Relaxed surfaces of HgSn13Se26 (P-1)

Miller indices refer to the conventional cell with roughly a = 13.9 Å, b = 13.9 Å, c = 8.7 Å, alpha = 93.5°, beta = 123.5°, gamma = 120.0°. A slab's termination, or an adsorbate's site, needn't be the most stable one. Unless it was free, the lattice is the bulk crystal's, which may come from another functional.

A (13-1) slab (4 Hg, 104 Se and 52 Sn atoms), relaxed in r2SCAN+rVV10 with the first 66 atoms held:
160
Lattice="11.5934 0 0 -6.5169 28.0982 0 0 0 26.6271" pbc="T T F"
Se 7.073 0.201 11.23
Se 0.764 4.575 11.237
Se 9.176 6.708 11.227
Se 2.797 10.975 11.223
Se -0.29 13.167 11.229
Se -3.508 15.377 11.223
Se 4.886 17.458 11.228
Se 1.625 19.659 11.232
Se -4.634 24.003 11.242
Se 3.754 26.192 11.225
Se 3.965 2.37 11.256
Se 5.961 8.842 11.252
Se -1.445 21.832 11.266
Sn 9.792 4.192 12.048
Sn 0.187 10.605 12.034
Sn 1.363 2.015 12.069
Sn 6.621 6.329 12.069
Sn 3.407 8.405 12.054
Sn -2.814 12.875 12.051
Sn 5.548 14.953 12.069
Sn 2.255 17.174 12.069
Sn -0.976 19.252 12.087
Sn -3.977 21.523 12.104
Sn 4.397 23.723 12.084
Sn 1.182 25.799 12.069
Sn -1.988 27.936 12.09
Se 10.355 1.659 12.882
Se 7.247 3.828 12.908
Se 4.049 5.936 12.913
Se 0.844 8.124 12.896
Se -2.345 10.296 12.872
Se 6.179 12.468 12.905
Se 2.917 14.669 12.91
Se -0.282 16.751 12.915
Se -3.5 18.961 12.909
Se 5.006 21.152 12.915
Se 1.842 23.285 12.885
Se -1.373 25.42 12.911
Se -4.554 27.552 12.901
Hg 3.51 12.052 13.712
Se 5.178 0.819 14.538
Se 2.014 2.952 14.509
Se -1.073 5.144 14.515
Se 7.302 7.354 14.509
Se 4.103 9.435 14.514
Se 0.842 11.636 14.518
Se 6.176 15.98 14.528
Se 2.971 18.169 14.511
Se -0.227 20.276 14.516
Se -3.335 22.445 14.542
Se 5.057 24.651 14.523
Se 1.876 26.783 14.513
Se -2.228 13.809 14.552
Sn 2.624 0.382 15.339
Sn -0.596 2.582 15.32
Sn 7.996 4.852 15.337
Sn 2.491 24.267 15.333
Sn 4.765 6.93 15.355
Sn 1.472 9.151 15.355
Sn -1.759 11.229 15.373
Sn 6.833 13.5 15.39
Sn 3.613 15.7 15.37
Sn 0.399 17.776 15.355
Sn -2.771 19.913 15.376
Sn 5.657 22.09 15.355
Sn -0.679 26.404 15.355
Hg 0.064 0.173 6.576
Se 5.481 1.319 7.526
Se -0.816 5.69 7.549
Se 4.409 9.925 7.527
Se 1.255 12.113 7.521
Se 6.392 16.324 7.469
Se 0.231 20.757 7.511
Se 2.352 3.504 7.571
Se 7.609 7.849 7.58
Se -1.863 14.378 7.605
Se -2.896 23.12 7.6
Se 5.473 25.245 7.564
Se 2.175 27.42 7.566
Se 3.432 18.756 7.76
Sn 2.164 10.04 8.816
Sn -0.97 12.271 8.835
Sn -1.991 20.998 8.821
Sn -5.187 23.168 8.818
Sn 3.138 25.371 8.804
Sn 3.285 1.458 8.889
Sn 0.118 3.652 8.869
Sn 8.538 5.782 8.85
Sn 5.358 7.906 8.866
Sn 7.451 14.386 8.862
Sn 4.234 16.457 8.883
Sn 1 18.693 8.861
Sn -0.114 27.385 8.858
Se 1.604 16.114 9.512
Se 9.112 3.177 9.608
Se 5.928 5.319 9.624
Se 2.727 7.438 9.632
Se -0.473 9.646 9.608
Se 8.019 11.824 9.598
Se -1.58 18.297 9.6
Se -4.652 20.54 9.562
Se 3.712 22.724 9.582
Se 0.536 24.798 9.595
Se -2.698 26.942 9.64
Se 0.675 1.024 9.661
Se 4.811 13.903 9.681
Hg 4.283 20.094 10.14
Se 11.589 0.004 16.043
Se -0.111 23.808 16.05
Se -3.313 25.923 16.032
Se 8.408 2.212 16.059
Se 5.331 4.383 16.099
Se 2.079 6.57 16.123
Se -1.095 8.665 16.15
Se 1.041 15.213 16.129
Se -2.195 17.331 16.082
Se 6.227 19.478 16.086
Se 3.027 21.677 16.077
Se 7.284 10.902 16.166
Se 4.228 13.138 16.245
Hg 2.684 3.922 17.274
Se 8.54 5.72 17.839
Se 2.169 10.12 17.767
Se -1.022 12.214 17.844
Se 7.509 14.442 17.81
Se 4.262 16.674 17.786
Se 1.023 18.723 17.815
Se -2.157 20.821 17.842
Se -5.318 22.985 17.816
Se 3.091 25.156 17.805
Se 3.187 1.253 17.872
Se 0.02 3.442 17.857
Se 5.358 7.892 17.916
Se -0.131 27.238 17.878
Sn 0.513 0.726 18.497
Sn 8.935 2.959 18.525
Sn 5.949 5.277 18.498
Sn 2.706 7.528 18.486
Sn -0.497 9.613 18.529
Sn 1.614 16.138 18.526
Sn -1.626 18.181 18.505
Sn 6.792 20.323 18.498
Sn 3.637 22.512 18.48
Sn 0.449 24.611 18.476
Sn -2.783 26.606 18.508
Sn 7.96 11.783 18.567
Sn 4.874 14.094 18.622
Se 3.528 5.234 19.625
Se 9.851 0.831 19.75
Se -1.857 24.534 19.704
Se -5.095 26.74 19.725
Se 6.703 3.183 19.818
Se 8.819 9.644 19.779
Se -0.67 16.133 19.771
Se -3.887 18.249 19.772
Se 4.541 20.44 19.769
Se 1.407 22.615 19.809
Se 0.55 7.65 19.899
Se 5.771 12.012 19.922
Se 2.623 14.192 19.917

A (-231) slab (3 Hg, 78 Se and 39 Sn atoms), relaxed in r2SCAN+rVV10 with the first 58 atoms held:
120
Lattice="15.1111 0 0 6.1088 18.2933 0 0 0 28.8489" pbc="T T F"
Se 13.106 9.576 11.62
Sn 18.673 12.2 11.748
Se 13.587 5.743 11.905
Se 9.092 14.924 11.901
Sn 4.013 8.401 12.029
Se 9.56 11.098 12.196
Se 14.033 1.946 12.253
Sn 4.381 4.59 12.332
Se 10.11 7.284 12.433
Se 5.494 16.418 12.544
Sn 5.114 0.819 12.645
Se 10.574 3.462 12.724
Se 6.044 12.604 12.781
Sn 11.591 15.301 12.948
Se 6.512 8.777 13.076
Se 17.128 17.958 13.072
Sn 12.042 11.502 13.229
Se 6.914 4.966 13.384
Se 17.609 14.125 13.357
Sn 12.621 7.713 13.49
Se 7.515 1.23 13.74
Se 18.153 10.349 13.666
Sn 13.062 3.912 13.871
Se 3.442 6.558 13.964
Se 14.068 15.677 13.998
Sn 13.45 0.083 14.199
Se 3.95 2.707 14.265
Se 14.506 11.864 14.298
Hg 9.495 5.408 14.424
Sn 4.994 14.555 14.424
Se 15.041 8.11 14.584
Sn 5.54 10.734 14.65
Se 10.594 17.246 14.551
Se 15.549 4.258 14.884
Se 11.032 13.433 14.851
Sn 5.929 6.905 14.978
Se 11.476 9.587 15.109
Se 0.838 0.467 15.182
Sn 6.37 3.103 15.359
Se 12.077 5.85 15.465
Se 7.491 14.985 15.492
Sn 13.058 17.608 15.62
Se 12.479 2.039 15.773
Se 7.972 11.152 15.777
Sn 13.509 13.809 15.901
Se 8.417 7.355 16.125
Se 19.056 16.506 16.068
Sn 13.877 9.998 16.204
Se 4.495 12.692 16.305
Se 8.881 3.533 16.416
Sn 14.61 6.227 16.517
Se 4.958 8.87 16.596
Se 15.539 18.012 16.653
Sn 14.978 2.416 16.82
Se 5.403 5.073 16.944
Se 16.007 14.186 16.948
Sn 6.426 16.91 17.101
Se 5.884 1.24 17.229
Se 16.713 11.762 7.333
Se 17.39 7.884 7.485
Se 2.796 4.088 7.733
Se 3.393 0.241 8.028
Se 9.878 14.704 8.353
Se 10.525 10.996 8.637
Se 11.013 7.14 8.914
Se 11.57 3.365 9.145
Sn 17.197 9.84 9.149
Sn 16.704 13.465 9.2
Sn 2.619 6.094 9.37
Se 18.861 17.876 9.47
Sn 3.178 2.313 9.587
Se 19.185 14.015 9.804
Sn 9.791 16.749 9.925
Se 15.777 15.654 10.026
Se 4.519 10.271 10.066
Sn 10.219 12.993 10.286
Hg 6.16 18.242 10.322
Se 5.016 6.465 10.39
Sn 10.742 9.222 10.483
Se 5.527 2.741 10.632
Sn 11.246 5.363 10.774
Se 12.173 17.098 10.94
Se 16.115 11.657 10.961
Sn 11.729 1.576 11.051
Se 16.609 7.963 11.054
Se 1.966 4.168 11.27
Se 12.619 13.365 11.304
Sn 18.09 16.015 11.426
Se 2.348 0.373 11.468
Se 16.643 10.444 17.381
Sn 7.01 13.094 17.423
Se 12.48 15.745 17.545
Se 17.025 6.649 17.579
Se 2.382 2.853 17.795
Sn 7.262 9.241 17.798
Se 12.926 12.012 17.909
Se 8.984 17.453 17.888
Sn 7.745 5.454 18.075
Se 13.464 8.075 18.217
Sn 8.249 1.594 18.366
Se 13.975 4.351 18.459
Hg 3.828 10.867 18.527
Sn 14.881 16.117 18.563
Se 14.472 0.545 18.783
Se 9.323 13.456 18.823
Sn 15.309 12.361 18.924
Se 5.914 15.094 19.045
Sn 15.813 8.503 19.262
Se 6.239 11.234 19.379
Sn 16.372 4.723 19.479
Sn 8.395 15.645 19.649
Sn 1.794 0.977 19.7
Se 7.421 7.451 19.704
Se 7.978 3.676 19.935
Se 14.575 18.114 20.211
Se 15.221 14.406 20.496
Se 15.598 10.575 20.821
Se 16.195 6.729 21.116
Se 1.601 2.932 21.364
Se 8.387 17.348 21.516

A (-221) slab (3 Hg, 78 Se and 39 Sn atoms), relaxed in r2SCAN+rVV10 with the first 52 atoms held:
120
Lattice="13.874 0 0 3.6886 14.654 0 0 0 29.7442" pbc="T T F"
Se 5.335 6.865 11.546
Sn 7.969 12.427 11.631
Se 6.915 3.336 11.716
Se 12.234 14.424 11.947
Sn 11.178 5.197 12.024
Se 13.846 10.911 12.074
Se 15.456 7.351 12.405
Se 3.183 3.824 12.526
Sn 4.224 12.807 12.515
Se 4.789 0.22 12.777
Sn 7.464 5.752 12.83
Se 10.102 11.375 12.896
Se 11.74 7.666 13.14
Se 13.361 4.202 13.333
Sn 14.356 13.348 13.302
Se 1.063 0.597 13.567
Sn 3.747 6.223 13.655
Se 6.36 11.75 13.766
Se 8.016 8.189 13.942
Sn 10.611 13.836 14.032
Se 9.576 4.631 14.154
Hg 12.25 10.2 14.263
Se 11.235 1.116 14.373
Sn 13.888 6.565 14.495
Se 16.483 12.211 14.585
Se 4.266 8.651 14.76
Sn 6.879 14.178 14.872
Se 5.874 5.15 14.959
Se 7.45 1.545 15.193
Sn 10.144 7.053 15.225
Se 12.76 12.735 15.387
Se 14.397 9.026 15.631
Se 2.148 5.527 15.75
Sn 17.036 14.649 15.696
Se 3.754 1.923 16
Sn 6.401 7.594 16.012
Se 9.044 13.05 16.122
Sn 9.633 0.55 16.503
Se 10.654 9.49 16.452
Se 12.265 5.977 16.58
Se 13.896 2.411 16.811
Sn 2.656 7.974 16.896
Se 5.291 13.536 16.981
Se 6.921 9.97 17.212
Sn 5.865 0.743 17.288
Se 8.533 6.457 17.339
Se 10.143 2.898 17.67
Sn 12.785 8.353 17.78
Se 15.433 14.024 17.791
Se 3.165 10.42 18.042
Sn 2.151 1.298 18.095
Se 4.79 6.922 18.16
Se 12.363 2.022 6.909
Se 6.767 8.961 7.037
Se 6.746 11.331 7.01
Sn 5.947 2.489 7.301
Se 10.188 4.834 7.748
Sn 12.978 9.871 7.77
Hg 16.787 14.525 7.817
Se 3.209 12.057 7.861
Sn 2.133 3.073 8.02
Se 4.673 8.718 8.046
Se 6.376 5.034 8.298
Se 8.045 1.536 8.558
Sn 9.088 10.353 8.599
Se 13.348 12.498 8.652
Sn 12.099 3.515 8.971
Se 15.163 9.041 9.018
Se 2.69 5.528 9.134
Sn 5.304 11.011 9.342
Se 4.219 2.009 9.39
Sn 8.502 3.902 9.523
Se 9.569 12.956 9.482
Se 12.846 5.922 9.923
Sn 15.501 11.446 9.922
Se 11.365 9.463 9.963
Se 14.372 2.516 10.119
Se 5.841 13.452 10.335
Sn 4.816 4.433 10.417
Se 7.43 9.94 10.653
Sn 11.74 12.01 10.735
Se 9.058 6.334 10.773
Se 10.626 2.778 10.991
Se 15.972 13.868 11.143
Sn 14.978 4.929 11.219
Se 3.701 10.43 11.407
Se 6.341 3.235 18.455
Sn 8.941 8.817 18.52
Se 11.752 14.438 18.561
Se 13.389 10.879 18.684
Sn 12.232 1.753 18.896
Se 14.937 7.384 19.027
Se 2.738 3.716 19.165
Sn 5.253 9.34 19.307
Se 4.264 0.214 19.388
Se 9.422 11.483 19.54
Sn 8.473 2.204 19.749
Se 11.15 7.946 19.928
Se 12.699 4.32 20.139
Sn 15.512 9.876 20.244
Se 0.484 0.729 20.254
Se 5.819 11.786 20.332
Sn 11.58 10.47 20.426
Se 9.352 4.775 20.505
Se 7.433 8.347 20.668
Sn 4.915 2.617 20.751
Sn 0.975 3.184 20.91
Se 10.678 1.168 21.008
Se 15.866 12.215 21.251
Hg 7.089 5.227 21.408
Se 3.77 8.741 21.457
Sn 7.891 10.861 21.725
Se 7.077 1.628 21.841
Se 4.717 5.005 21.883
Sn 11.051 3.573 22.224
Se 13.938 8.812 22.157
Se 3.293 1.399 22.526
Sn 4.123 11.295 22.474
Se 12.571 10.6 22.744
Se 1.945 3.156 23.244

A (-311) slab (3 Hg, 78 Se and 39 Sn atoms), relaxed in r2SCAN+rVV10 with the first 59 atoms held:
120
Lattice="14.1692 0 0 0.3088 16.7849 0 0 0 29.6379" pbc="T T F"
Se 11.243 11.132 11.641
Se 11.938 4.441 11.716
Sn 4.568 16.3 11.746
Sn 5.902 2.936 12.03
Se 12.805 14.617 11.957
Se 13.544 7.959 12.121
Se 14.104 1.296 12.298
Sn 7.4 6.418 12.362
Se 0.896 11.462 12.505
Se 1.508 4.809 12.638
Sn 9.087 9.907 12.789
Se 2.469 14.939 12.847
Se 3.109 8.288 13.002
Sn 10.663 13.376 13.094
Se 3.767 1.689 13.218
Hg 11.297 6.718 13.249
Se 4.658 11.747 13.28
Sn 11.931 0.06 13.405
Se 5.316 5.148 13.496
Sn 13.508 3.529 13.71
Se 6.265 15.282 13.651
Se 6.917 8.627 13.861
Se 7.529 1.974 13.993
Sn 1.025 7.018 14.136
Se 8.491 12.14 14.2
Se 9.05 5.477 14.377
Sn 2.523 10.5 14.468
Se 10.098 15.604 14.541
Se 10.656 8.994 14.782
Sn 4.166 13.921 14.752
Se 11.352 2.304 14.857
Sn 5.455 0.691 15.115
Se 12.245 12.454 15.093
Se 13.004 5.776 15.26
Se 13.836 15.958 15.426
Sn 6.96 4.201 15.5
Se 0.392 9.229 15.573
Se 0.915 2.626 15.739
Sn 8.465 7.711 15.884
Se 1.983 12.733 15.906
Se 2.568 6.098 16.142
Sn 10.062 11.267 16.247
Se 3.572 16.193 16.217
Se 4.13 9.583 16.458
Sn 11.705 14.687 16.531
Se 4.869 2.926 16.622
Se 5.738 13.047 16.799
Sn 12.894 1.385 16.863
Se 6.39 6.429 17.006
Se 7.311 16.56 17.138
Sn 0.412 4.874 17.289
Se 7.963 9.906 17.348
Se 8.603 3.255 17.503
Sn 1.988 8.342 17.594
Hg 2.622 1.684 17.75
Se 9.57 13.44 17.719
Se 10.152 6.714 17.781
Sn 3.565 11.812 17.905
Se 10.81 0.114 17.997
Se 4.667 16.585 6.887
Se 6.29 3.225 7.198
Se 7.8 6.759 7.516
Se 9.463 10.203 7.897
Hg 5.886 11.8 7.988
Se 11.193 13.575 8.26
Se 12.586 0.196 8.553
Sn 4.796 1.734 8.675
Sn 3.35 15.327 8.651
Se 14.187 3.742 8.923
Sn 6.424 5.136 8.987
Se 1.536 7.254 9.248
Se 1.455 13.795 9.155
Sn 7.939 8.647 9.312
Sn 9.675 12.045 9.717
Se 3.432 10.568 9.79
Se 2.567 0.726 9.962
Sn 11.309 15.486 9.994
Se 4.231 3.98 10.123
Se 5.124 14.162 10.187
Sn 12.651 2.106 10.263
Se 6.403 0.732 10.516
Se 5.767 7.396 10.468
Sn 14.224 5.676 10.649
Se 8.033 4.214 10.873
Se 7.434 10.873 10.87
Sn 1.654 9.18 11.013
Se 9.042 14.306 11.115
Se 9.561 7.689 11.193
Sn 2.928 12.726 11.226
Se 10.346 0.983 11.373
Se 11.754 10.249 18.176
Sn 5.238 15.274 18.339
Se 12.345 3.622 18.357
Se 13.31 13.733 18.538
Sn 6.402 2.08 18.562
Se 13.94 7.151 18.699
Se 0.373 0.462 18.868
Sn 7.948 5.532 18.923
Se 1.424 10.59 19.089
Se 1.961 3.94 19.288
Sn 9.546 9.01 19.254
Se 3.037 13.981 19.437
Se 3.55 7.336 19.613
Sn 11.09 12.497 19.635
Se 4.423 0.728 19.718
Se 5.25 10.606 19.699
Sn 12.58 15.972 19.996
Sn 13.835 2.742 20.324
Se 6.448 3.928 20.358
Se 6.69 14.327 20.466
Sn 1.23 6.32 20.725
Se 8.069 7.42 20.695
Sn 2.985 9.626 20.968
Se 9.565 10.918 21.021
Sn 4.785 12.794 20.99
Se 11.07 14.416 21.391
Se 12.419 1.124 21.755
Se 13.917 4.669 22.08
Se 1.388 8.245 22.463
Se 3.441 11.559 22.753

A (1-20) slab (2 Hg, 52 Se and 26 Sn atoms), relaxed in r2SCAN+rVV10 with the first 30 atoms held:
80
Lattice="8.7051 0 0 1.2808 17.8001 0 0 0 28.8664" pbc="T T F"
Se 2.003 9.748 11.896
Se 0.987 5.935 12.145
Sn 6.509 16.664 12.076
Se 8.823 2.187 12.452
Sn 4.568 9.16 12.548
Se 9.058 16.072 12.726
Se 8.158 12.358 12.964
Sn 2.745 1.63 13.126
Se 7.133 8.561 13.241
Se 6.204 4.826 13.494
Sn 2.097 11.92 13.563
Se 5.287 1.013 13.762
Se 5.571 15.063 14.048
Sn 8.824 4.274 14.156
Se 4.653 11.285 14.264
Se 3.656 7.535 14.55
Sn 8.126 14.428 14.749
Se 2.739 3.722 14.818
Se 3.09 17.787 15.071
Sn 6.198 6.919 15.186
Se 2.066 13.99 15.348
Se 1.166 10.276 15.586
Sn 5.656 17.188 15.764
Se 8.825 6.361 15.86
Se 7.955 2.613 16.167
Sn 3.715 9.684 16.236
Se 8.221 16.601 16.415
Se 7.32 12.845 16.742
Sn 1.849 2.084 16.796
Se 6.281 9.068 16.91
Se 6.121 7.239 6.864
Se 4.776 17.486 7.433
Se 3.274 9.743 7.873
Sn 7.102 16.219 8.224
Se 1.693 5.522 8.277
Sn 8.039 6.334 8.251
Se 1.121 2.041 8.521
Se 1.352 15.092 8.762
Sn 5.383 8.713 8.965
Hg 1.703 17.494 9.027
Se 9.049 11.889 9.228
Sn 3.519 1.075 9.517
Se 7.029 4.459 9.779
Se 8.007 8.371 9.82
Sn 2.747 11.26 9.927
Se 6.108 0.492 10.055
Sn 0.958 3.895 10.407
Se 6.379 14.603 10.353
Se 5.433 10.856 10.599
Se 4.508 7.042 10.813
Sn 8.983 13.958 10.9
Se 3.593 3.267 11.017
Se 3.898 17.311 11.431
Sn 7.082 6.486 11.584
Se 2.907 13.473 11.55
Se 5.356 5.329 17.298
Sn 1.209 12.387 17.257
Se 4.42 1.615 17.446
Hg 8.965 8.367 17.7
Se 4.787 15.581 17.897
Sn 7.87 4.655 18.011
Se 3.806 11.844 17.987
Se 2.893 8.026 18.34
Se 0.975 0.247 18.573
Se 1.847 4.171 18.566
Sn 7.345 15.081 18.592
Sn 5.543 7.596 18.961
Se 1.318 14.512 19.007
Se 9.099 10.646 19.288
Sn 3.69 0.027 19.389
Se 7.904 6.769 19.73
Sn 3.053 10.304 19.958
Sn 0.916 2.293 20.125
Se 7.255 3.106 20.163
Se 7.315 17.18 20.194
Se 6.762 13.437 20.726
Sn 9.175 12.795 20.752
Se 5.181 9.265 20.975
Se 2.878 1.432 21.494
Se 2.493 11.909 22.02

A (1-20) slab (3 Hg, 78 Se and 39 Sn atoms), relaxed in r2SCAN+rVV10 with the first 30 atoms held:
120
Lattice="8.7051 0 0 1.2808 17.8001 0 0 0 35.7744" pbc="T T F"
Se 2.066 13.99 15.348
Se 1.166 10.276 15.586
Sn 5.656 17.188 15.764
Se 8.825 6.361 15.86
Se 7.955 2.613 16.167
Sn 3.715 9.684 16.236
Se 8.221 16.601 16.415
Se 7.32 12.845 16.742
Sn 1.849 2.084 16.796
Se 6.281 9.068 16.91
Se 5.391 5.318 17.222
Sn 1.237 12.407 17.352
Se 4.422 1.519 17.461
Hg 8.943 8.548 17.61
Se 4.759 15.577 17.759
Sn 7.943 4.69 17.868
Se 3.79 11.778 17.998
Se 2.899 8.028 18.31
Sn 7.332 15.012 18.424
Se 1.861 4.251 18.478
Se 0.96 0.496 18.804
Sn 5.466 7.412 18.984
Se 1.225 14.483 19.053
Se 9.06 10.736 19.36
Sn 4.806 17.708 19.456
Se 8.015 6.821 19.634
Se 7.115 3.106 19.872
Sn 2.983 10.178 20.034
Se 7.371 17.11 20.149
Se 6.441 13.374 20.402
Se 6.128 7.275 6.91
Se 4.735 17.455 7.419
Se 3.162 9.589 7.957
Sn 7.065 16.199 8.172
Se 1.694 5.545 8.279
Sn 8.038 6.367 8.308
Se 1.089 2.026 8.516
Se 1.357 15.054 8.732
Sn 5.337 8.67 9.027
Hg 1.683 17.465 9.019
Se 8.969 11.806 9.245
Sn 3.488 1.059 9.494
Se 7.045 4.489 9.822
Se 7.994 8.379 9.897
Se 6.095 0.478 9.994
Sn 2.623 11.096 9.999
Se 6.36 14.59 10.318
Sn 0.979 3.926 10.379
Se 5.355 10.828 10.61
Sn 8.951 13.917 10.839
Se 4.522 7.029 10.908
Se 3.59 3.257 10.987
Se 3.9 17.29 11.413
Se 2.868 13.385 11.498
Sn 7.096 6.515 11.671
Se 1.97 9.606 12.048
Sn 6.552 16.655 12.03
Se 0.994 5.924 12.202
Se 8.838 2.187 12.365
Sn 4.57 9.191 12.626
Se 9.08 16.05 12.633
Se 8.138 12.393 12.981
Sn 2.697 1.619 13.103
Se 7.121 8.599 13.362
Se 6.198 4.818 13.537
Sn 2.063 11.935 13.56
Se 5.263 0.998 13.712
Se 5.599 15.091 14.034
Sn 8.819 4.199 14.122
Se 4.636 11.306 14.303
Se 3.667 7.513 14.577
Sn 8.167 14.476 14.684
Se 2.727 3.722 14.793
Se 3.076 17.796 15.077
Sn 6.204 6.915 15.242
Sn 1.053 2.669 20.46
Se 5.528 9.57 20.683
Se 4.515 5.802 20.989
Sn 9.041 12.833 21.043
Se 3.642 2.055 21.151
Se 3.919 16.084 21.507
Sn 7.073 5.197 21.684
Se 2.963 12.309 21.686
Se 2.064 8.503 21.934
Sn 6.468 15.458 22.105
Se 1.04 4.79 22.23
Se 0.137 1.008 22.51
Sn 4.647 7.93 22.673
Se 9.053 14.879 22.79
Sn 2.717 0.474 23.105
Se 8.155 11.226 23.106
Se 7.182 7.363 23.34
Sn 2.043 10.641 23.563
Se 6.619 17.766 23.717
Se 6.314 3.693 23.784
Sn 8.922 3.191 24.169
Se 4.63 10.197 24.281
Se 5.639 13.981 24.305
Hg 9.312 16.987 24.543
Se 3.778 6.361 24.836
Se 2.818 2.661 24.852
Sn 8.168 13.266 24.947
Se 3.236 16.675 25.263
Se 1.206 8.845 25.425
Se 2.122 12.734 25.407
Sn 6.357 5.909 25.564
Sn 5.916 16.315 25.796
Se 9.051 5.331 25.92
Se 8.136 1.455 26.224
Sn 3.932 8.639 26.254
Se 8.277 15.461 26.572
Sn 2.098 1.147 26.852
Sn 1.185 10.882 26.976
Se 6.292 8.05 27.086
Se 7.553 11.777 27.114
Sn 8.225 3.615 27.668
Se 5.823 4.29 27.728
Se 4.241 0.101 27.849
Se 3.117 10.002 28.37
Se 1.554 2.734 28.924

A (010) slab (4 Hg, 104 Se and 52 Sn atoms), relaxed in r2SCAN+rVV10 with the first 92 atoms held:
160
Lattice="11.5934 0 0 -1.5664 17.3397 0 0 0 35.5791" pbc="T T F"
Se -0.507 6.639 11.676
Se -1.29 15.309 11.676
Sn 10.426 4.004 11.874
Sn 9.643 12.674 11.874
Se 9.8 1.372 12.044
Se 9.017 10.042 12.044
Se 7.871 4.673 12.509
Se 7.088 13.343 12.509
Sn 7.256 2.034 12.703
Sn 6.472 10.704 12.703
Se 5.909 8.044 12.89
Se 5.126 16.714 12.89
Se 4.69 2.697 13.308
Se 3.907 11.366 13.308
Sn 4.09 0.011 13.508
Sn 3.307 8.681 13.508
Se 2.708 5.996 13.709
Se 1.924 14.666 13.709
Se 1.489 0.649 14.126
Se 0.705 9.318 14.126
Sn 0.142 6.658 14.314
Sn -0.641 15.328 14.314
Se 11.12 4.019 14.508
Se 10.337 12.689 14.508
Se 9.191 7.321 14.972
Se 8.408 15.991 14.972
Sn 8.565 4.689 15.143
Sn 7.782 13.359 15.143
Se 7.905 2.054 15.34
Se 7.121 10.723 15.34
Se 5.993 5.373 15.775
Se 5.21 14.042 15.775
Sn 5.351 2.762 15.916
Sn 4.567 11.432 15.916
Se 4.741 0.069 16.122
Se 3.957 8.739 16.122
Se 2.788 3.341 16.589
Se 2.004 12.011 16.589
Sn 2.131 0.719 16.732
Sn 1.348 9.389 16.732
Se 0.871 6.712 16.957
Se 0.087 15.382 16.957
Se 11.192 1.322 17.39
Se 10.409 9.992 17.39
Sn 9.94 7.294 17.608
Sn 9.157 15.964 17.608
Se 9.246 4.665 17.79
Se 8.463 13.335 17.79
Se 7.339 7.994 18.244
Se 6.556 16.664 18.244
Sn 6.709 5.378 18.412
Sn 5.925 14.048 18.412
Se 6.047 2.741 18.583
Se 5.263 11.411 18.583
Hg 5.454 0.015 18.833
Hg 4.671 8.685 18.833
Se 4.078 5.959 19.083
Se 3.295 14.629 19.083
Sn 3.416 3.322 19.254
Sn 2.633 11.992 19.254
Se 2.785 0.706 19.422
Se 2.002 9.376 19.422
Se 0.878 4.035 19.877
Se 0.095 12.705 19.877
Sn 0.184 1.406 20.058
Sn -0.599 10.076 20.058
Se 10.526 7.378 20.276
Se 9.743 16.048 20.276
Se 9.254 1.988 20.709
Se 8.471 10.658 20.709
Sn 7.994 7.981 20.934
Sn 7.21 16.651 20.934
Se 7.337 5.359 21.077
Se 6.554 14.029 21.077
Se 5.384 8.631 21.544
Se 4.601 17.301 21.544
Sn 4.774 5.938 21.75
Sn 3.991 14.608 21.75
Se 4.131 3.328 21.891
Se 3.348 11.998 21.891
Se 2.22 6.647 22.326
Se 1.437 15.317 22.326
Sn 1.56 4.011 22.523
Sn 0.776 12.681 22.523
Se 0.933 1.379 22.694
Se 0.15 10.049 22.694
Se 10.598 4.681 23.158
Se 9.815 13.351 23.158
Sn 9.983 2.042 23.352
Sn 9.199 10.712 23.352
Se 8.636 8.052 23.54
Se 7.853 16.722 23.54
Se 2.861 2.791 7.298
Se 2.713 11.784 7.401
Se 4.418 8.287 7.611
Se 3.493 16.637 7.564
Sn 4.046 5.351 7.736
Se 6.118 14.306 7.664
Hg 1.989 8.792 7.9
Hg 2.692 0.186 8.029
Se -0.367 9.637 7.954
Sn 3.498 14.074 8.131
Se 0.162 0.598 8.426
Se 1.446 5.861 8.448
Se 0.525 14.538 8.483
Sn 0.38 11.939 8.73
Sn 0.81 3.117 8.791
Se 7.724 7.684 9.131
Se 9.142 12.427 9.071
Se 9.894 3.958 9.181
Sn 9.145 1.273 9.398
Sn 8.156 10.109 9.612
Se 6.734 15.541 9.553
Se 6.517 2.006 10.061
Se 5.685 10.77 10.103
Sn 5.231 8.046 10.174
Sn 4.404 16.742 10.278
Se 4.674 5.409 10.411
Se 3.778 14.046 10.692
Se 2.651 8.652 10.925
Se 1.833 17.315 10.918
Sn 2.077 5.976 11.072
Sn 1.223 14.64 11.113
Se 1.474 3.311 11.317
Se 0.68 11.955 11.339
Se 7.353 2.641 23.765
Se 6.609 11.378 23.89
Sn 6.085 8.658 24.209
Sn 5.27 17.317 24.216
Se 5.482 5.983 24.335
Se 4.616 14.672 24.368
Se 4.206 0.689 24.587
Se 3.461 9.32 24.686
Sn 2.924 6.601 24.896
Sn 2.041 15.383 25.009
Se 2.167 4.051 25.194
Se 1.386 12.739 25.25
Se 0.379 7.434 25.484
Sn 10.382 13.397 25.681
Se -0.512 15.982 25.673
Sn 11.143 4.805 25.901
Se 9.819 10.726 25.98
Se 10.496 2.156 26.077
Sn 7.904 2.959 26.3
Se 8.648 5.428 26.353
Sn 7.193 11.491 26.44
Se 7.395 0.213 26.783
Se 6.721 8.825 26.827
Se 8.196 13.832 26.998
Sn 4.768 0.949 27.133
Sn 4.082 9.474 27.218
Se 3.794 6.743 27.497
Se 5.704 3.328 27.569
Se 4.887 11.896 27.616
Se 2.811 15.583 27.578
Sn 1.296 7.301 27.905
Se 2.521 1.433 28.241
Sn 0.273 16.236 28.361
Se 0.231 5.149 28.541
Se 1.841 9.669 28.634
